Relaxed surfaces of Cu2CdSnTe2S2 (C2)

Miller indices refer to the conventional cell with roughly a = 13.0 Å, b = 5.9 Å, c = 5.9 Å, beta = 116.9°. A slab's termination, or an adsorbate's site, needn't be the most stable one. Unless it was free, the lattice is the bulk crystal's, which may come from another functional.

A (100) slab (3 Cd, 6 Cu, 6 S, 3 Sn and 6 Te atoms), relaxed in r2SCAN+rVV10:
24
Lattice="5.8665 0 0 0 5.8875 0 0 0 31.7527" pbc="T T F"
Te 4.443 1.812 8.238
Cu 0.218 0.044 8.377
S 1.667 4.394 8.6
Cd 2.868 0.282 10.04
Sn 0.154 3.175 10.091
S 1.443 1.732 11.636
Te 4.434 4.635 11.81
Cu 5.859 0.59 12.984
Cu 2.879 2.904 12.966
Te 1.496 4.745 14.2
S 4.371 1.747 14.271
Sn 3.12 0.326 15.876
Cd 5.669 3.269 15.876
S 4.371 4.792 17.482
Te 1.496 1.794 17.553
Cu 5.859 0.062 18.769
Cu 2.879 3.635 18.787
Te 4.434 1.904 19.943
S 1.443 4.807 20.117
Cd 2.868 0.369 21.712
Sn 0.154 3.364 21.662
S 1.667 2.145 23.153
Cu 0.218 0.607 23.375
Te 4.443 4.727 23.515

A (100) slab (3 Cd, 6 Cu, 6 S, 3 Sn and 6 Te atoms), relaxed in r2SCAN+rVV10 with the first 12 atoms held:
24
Lattice="5.8665 0 0 0 5.8875 0 0 0 31.6519" pbc="T T F"
S 4.424 4.579 12.879
Te 1.544 1.577 12.981
Cu 2.953 3.417 14.185
Cu 0.019 5.74 14.187
Te 4.478 1.692 15.391
S 1.491 4.578 15.493
Cd 2.797 0.217 17.082
Sn 0.221 3.161 17.082
S 1.491 1.744 18.671
Te 4.478 4.63 18.773
Cu 0.019 0.581 19.977
Cu 2.953 2.905 19.978
Te 5.106 4.053 6.916
Cu 3.487 3.213 8.599
Cu 5.004 5.845 8.598
Te 1.233 4.318 9.156
S 4.201 1.516 9.869
Sn 2.874 5.732 11.231
Cd 5.729 3.024 11.297
S 4.362 1.656 21.241
Te 1.623 4.783 21.201
Cd 5.236 3.675 22.406
Sn 2.895 0.627 23.202
S 4.45 4.992 24.257

A (111) slab (4 Cd, 8 Cu, 8 S, 4 Sn and 8 Te atoms), relaxed in r2SCAN+rVV10 with the first 16 atoms held:
32
Lattice="7.0839 0 0 -0.0728 8.311 0 0 0 25.7566" pbc="T T F"
Cu 4.724 4.3 10.588
Cd 1.14 1.893 10.676
Sn 0.956 6.299 10.883
Cu 4.439 8.014 10.945
Te 5.556 2.01 11.527
S 5.648 6.17 11.521
S 2.296 8.211 11.715
Te 2.417 4.135 11.772
Cu 2.368 0.109 13.985
Cd 5.795 6.012 14.074
Sn 5.683 2.108 14.281
Cu 2.082 3.823 14.342
S 3.291 1.979 14.919
Te 3.126 6.13 14.924
S 7.024 4.02 15.113
Te -0.012 8.254 15.169
Sn 3.426 2.281 6.854
Cu 0.171 0.281 8.021
S 1.208 2.189 8.131
Cu 6.923 3.902 8.086
Cd 3.652 6.083 8.068
Te 0.896 6.218 8.052
S 4.751 3.933 8.337
Te 4.779 0.224 8.352
Cu 6.983 4.144 17.436
Cd 3.312 1.84 17.551
Sn 3.189 6.154 17.704
Cu 6.694 7.906 17.729
S 0.799 6.054 18.277
Te 0.659 1.886 18.382
S 4.498 8.086 18.368
Te 4.669 4.034 18.675

A (31-1) slab (4 Cd, 8 Cu, 8 S, 4 Sn and 8 Te atoms), relaxed in r2SCAN+rVV10 with the first 16 atoms held:
32
Lattice="7.1736 0 0 -0.1064 8.3107 0 0 0 25.5887" pbc="T T F"
Te 0.299 4.271 10.545
S 0.272 0.037 10.608
S 3.581 2.15 10.743
Te 3.492 6.302 10.867
Cu 2.42 0.273 11.334
Cd 6.048 2.022 11.423
Sn 6.141 6.432 11.627
Cu 2.629 3.992 11.688
Te 2.804 0.133 13.9
S 2.671 4.209 13.963
S 5.98 6.322 14.098
Te 5.997 2.163 14.222
Cu 4.818 4.445 14.689
Cd 1.273 6.194 14.778
Sn 1.472 2.293 14.982
Cu 5.028 8.164 15.044
Te 5.035 0.151 7.136
Te 1.039 2.173 7.374
S 0.912 6.326 7.432
S 4.843 4.249 7.463
Cu 7.055 4.447 7.992
Cd 3.349 6.271 7.961
Sn 3.664 2.278 8.237
Cu 0.098 8.195 8.299
Te 5.136 4.42 17.29
S 5.096 8.247 17.319
S 1.367 2.129 17.494
Cu 0.204 0.223 17.555
Cd 3.908 2.012 17.573
Cu 0.438 4.124 17.624
Te 1.449 6.402 17.651
Sn 4.055 6.527 18.926
